Relaxed point defects in MnZn3Ni8N3 (P4/mmm)

Each is one defect in a periodic cell, named by the atoms that it adds and removes. Nearby atoms may have rearranged, and its site needn't be the most stable one. Unless it was free, the lattice is the bulk crystal's, which may come from another functional.

One N vacancy (Mn6N17Ni48Zn18), relaxed in r2SCAN:
89
Lattice="-3.7526 7.4995 0 0 0 -11.2194 -3.7526 -14.999 22.4388" pbc="T T T"
N -1.874 1.877 -9.306
Ni -3.752 5.63 -9.325
Zn -3.753 3.753 -7.456
Ni -1.863 1.883 -7.445
Ni -1.868 0.011 -5.61
N -1.834 1.886 -5.61
Ni -3.75 5.638 -5.61
Ni -1.876 -1.875 -3.767
Ni -1.863 1.883 -3.774
Zn -3.753 3.753 -3.763
Ni -1.877 -3.752 -1.862
N -1.876 -1.875 -1.91
Ni -1.875 0.002 -1.862
Ni -3.753 1.875 -1.911
N -1.874 1.877 -1.913
Ni -3.752 5.63 -1.894
Mn -1.883 -5.628 0
Mn -1.876 -1.875 0
Zn -3.753 0 0
Mn -1.87 1.878 0
Zn -3.753 3.749 0
Ni -1.877 -7.502 1.872
Ni -3.76 -5.627 1.922
N -1.878 -5.627 1.913
Ni -1.877 -3.752 1.862
N -5.63 -1.879 1.911
Ni -3.753 -1.88 1.894
N -1.876 -1.875 1.91
Ni -1.875 0.002 1.862
Ni -3.753 1.875 1.911
Zn -3.78 -7.475 3.788
Ni -1.889 -5.633 3.774
Zn -3.78 -3.783 3.787
Ni -5.629 -1.897 3.771
Ni -1.876 -1.875 3.767
Zn -3.752 -0.003 3.763
Ni -1.882 -7.52 5.61
Ni -3.8 -5.633 5.61
N -1.918 -5.636 5.61
Ni -5.628 -3.811 5.61
Ni -1.884 -3.761 5.61
N -5.63 -1.931 5.61
Ni -3.755 -1.888 5.61
N -1.876 -1.875 5.61
Ni -3.753 1.875 5.61
Zn -3.78 -7.475 7.431
Ni -5.629 -5.625 7.38
Ni -1.889 -5.633 7.445
Zn -3.78 -3.783 7.433
Ni -5.629 -1.897 7.449
Zn -3.752 -0.003 7.456
Ni -3.753 -9.374 9.328
Ni -5.63 -7.491 9.329
Ni -1.877 -7.502 9.347
N -5.629 -5.625 9.265
Ni -3.76 -5.627 9.298
N -1.878 -5.627 9.306
Ni -5.627 -3.758 9.329
N -5.63 -1.879 9.308
Ni -3.753 -1.88 9.325
Zn -3.748 -11.251 11.219
Mn -5.628 -9.371 11.219
Zn -7.501 -7.495 11.219
Zn -3.757 -7.498 11.219
Mn -5.629 -5.625 11.219
Zn -3.757 -3.754 11.219
Mn -5.63 -1.878 11.219
Ni -3.746 -13.121 13.141
Ni -5.628 -11.247 13.092
N -5.628 -9.37 13.131
Ni -3.753 -9.374 13.111
Ni -5.63 -7.491 13.11
Ni -5.627 -3.758 13.11
N -5.629 -5.625 13.173
Zn -3.726 -11.274 15.008
Ni -5.628 -9.352 14.99
Zn -7.478 -7.466 15.006
Ni -5.629 -5.625 15.058
Ni -3.705 -13.115 16.829
Ni -5.623 -11.229 16.829
Ni -3.753 -9.374 16.829
N -5.628 -9.319 16.829
Ni -5.629 -7.438 16.829
Zn -3.726 -11.274 18.651
Ni -5.628 -9.352 18.668
Zn -7.478 -7.466 18.652
Ni -3.746 -13.121 20.517
N -5.628 -9.37 20.527
Ni -5.628 -11.247 20.567
